Relaxed structures: BaCuSnSb

Films of BaCuSnSb were cut with (001) or (100) faces. Each has the bulk's composition, and bare surfaces. Indices refer to the conventional cell of the ordered crystal (Cmcm). The in-plane lattice was held at the bulk's, and all atoms relaxed.

BaCuSnSb (Cmcm), relaxed in PBEsol:
{"group": "Cmcm", "cell": {"a": 4.732, "b": 18.557, "c": 4.82}, "sites": [["Ba", "4c", 0, 0.1048, 0.25], ["Cu", "4c", 0, 0.3177, 0.25], ["Sb", "4c", 0, 0.4568, 0.25], ["Sn", "4c", 0, 0.2504, 0.75]]}

The (001) surface of BaCuSnSb (Cmcm), 12.0 Å film, relaxed in r2SCAN:
20
Lattice="4.8079 0 0 -2.4039 9.4241 0 0 0 22.6388" pbc="T T F"
Sb 0 8.66 6.433
Ba 0 1.979 6.464
Sn 2.404 4.745 6.603
Cu 0 6.126 6.875
Sb 2.404 0.817 8.832
Cu 2.404 3.4 8.923
Ba 2.404 7.493 8.905
Sn 0 4.63 8.967
Ba 0 1.864 11.319
Sn 2.404 4.648 11.319
Cu 0 5.939 11.319
Sb 0 8.521 11.319
Cu 2.404 3.4 13.716
Sn 0 4.63 13.672
Ba 2.404 7.493 13.734
Sb 2.404 0.817 13.807
Cu 0 6.126 15.764
Sn 2.404 4.745 16.036
Ba 0 1.979 16.175
Sb 0 8.66 16.206

The (001) surface of BaCuSnSb (Cmcm), 12.0 Å film, relaxed in PBEsol:
20
Lattice="4.7315 0 0 -2.3657 9.2791 0 0 0 22.6388" pbc="T T F"
Sb 0 8.517 6.439
Ba 0 1.971 6.522
Sn 2.366 4.684 6.615
Cu 0 6.022 6.888
Sb 2.366 0.791 8.836
Cu 2.366 3.339 8.934
Ba 2.366 7.364 8.93
Sn 0 4.555 8.99
Ba 0 1.842 11.319
Sn 2.366 4.579 11.319
Cu 0 5.866 11.319
Sb 0 8.412 11.319
Sn 0 4.555 13.649
Cu 2.366 3.339 13.705
Ba 2.366 7.364 13.708
Sb 2.366 0.791 13.802
Cu 0 6.022 15.751
Sn 2.366 4.684 16.024
Ba 0 1.971 16.117
Sb 0 8.517 16.2

The (100) surface of BaCuSnSb (Cmcm), 11.8 Å film, relaxed in r2SCAN:
40
Lattice="4.8625 0 0 0 18.8481 0 0 0 22.4646" pbc="T T F"
Sb 1.216 0.853 6.176
Sb 3.647 17.995 6.176
Sn 3.647 4.511 6.45
Sn 1.216 14.337 6.45
Ba 1.216 7.092 6.49
Ba 3.647 11.756 6.49
Cu 1.216 3.387 6.708
Cu 3.647 15.461 6.708
Sb 3.647 8.615 8.595
Sb 1.216 10.233 8.595
Ba 3.647 1.867 8.808
Cu 3.647 5.971 8.841
Cu 1.216 12.877 8.841
Ba 1.216 16.981 8.808
Sn 1.216 4.715 8.955
Sn 3.647 14.133 8.955
Sb 1.216 0.798 11.232
Cu 1.216 3.4 11.232
Sn 3.647 4.697 11.232
Ba 1.216 7.554 11.232
Ba 3.647 11.295 11.232
Sn 1.216 14.151 11.232
Cu 3.647 15.448 11.232
Sb 3.647 18.051 11.232
Sn 1.216 4.715 13.509
Sn 3.647 14.133 13.509
Cu 3.647 5.971 13.624
Cu 1.216 12.877 13.624
Ba 3.647 1.867 13.657
Ba 1.216 16.981 13.657
Sb 3.647 8.615 13.869
Sb 1.216 10.233 13.869
Cu 1.216 3.387 15.756
Cu 3.647 15.461 15.756
Sn 3.647 4.511 16.015
Ba 1.216 7.092 15.974
Ba 3.647 11.756 15.974
Sn 1.216 14.337 16.015
Sb 1.216 0.853 16.289
Sb 3.647 17.995 16.289

The (100) surface of BaCuSnSb (Cmcm), 11.8 Å film, relaxed in PBEsol:
40
Lattice="4.8195 0 0 0 18.5582 0 0 0 22.4646" pbc="T T F"
Sb 1.205 0.844 6.28
Sb 3.615 17.715 6.28
Sn 3.615 4.455 6.489
Ba 1.205 7 6.55
Ba 3.615 11.558 6.55
Sn 1.205 14.103 6.489
Cu 1.205 3.357 6.732
Cu 3.615 15.201 6.732
Sb 3.615 8.46 8.64
Sb 1.205 10.098 8.64
Ba 3.615 1.861 8.848
Ba 1.205 16.697 8.848
Cu 3.615 5.873 8.86
Cu 1.205 12.686 8.86
Sn 1.205 4.651 8.976
Sn 3.615 13.907 8.976
Sb 1.205 0.792 11.232
Cu 1.205 3.348 11.232
Sn 3.615 4.625 11.232
Ba 1.205 7.435 11.232
Ba 3.615 11.123 11.232
Sn 1.205 13.933 11.232
Cu 3.615 15.21 11.232
Sb 3.615 17.766 11.232
Sn 1.205 4.651 13.489
Sn 3.615 13.907 13.489
Ba 3.615 1.861 13.617
Cu 3.615 5.873 13.605
Cu 1.205 12.686 13.605
Ba 1.205 16.697 13.617
Sb 3.615 8.46 13.825
Sb 1.205 10.098 13.825
Cu 1.205 3.357 15.733
Cu 3.615 15.201 15.733
Ba 1.205 7 15.915
Ba 3.615 11.558 15.915
Sn 3.615 4.455 15.976
Sn 1.205 14.103 15.976
Sb 1.205 0.844 16.185
Sb 3.615 17.715 16.185
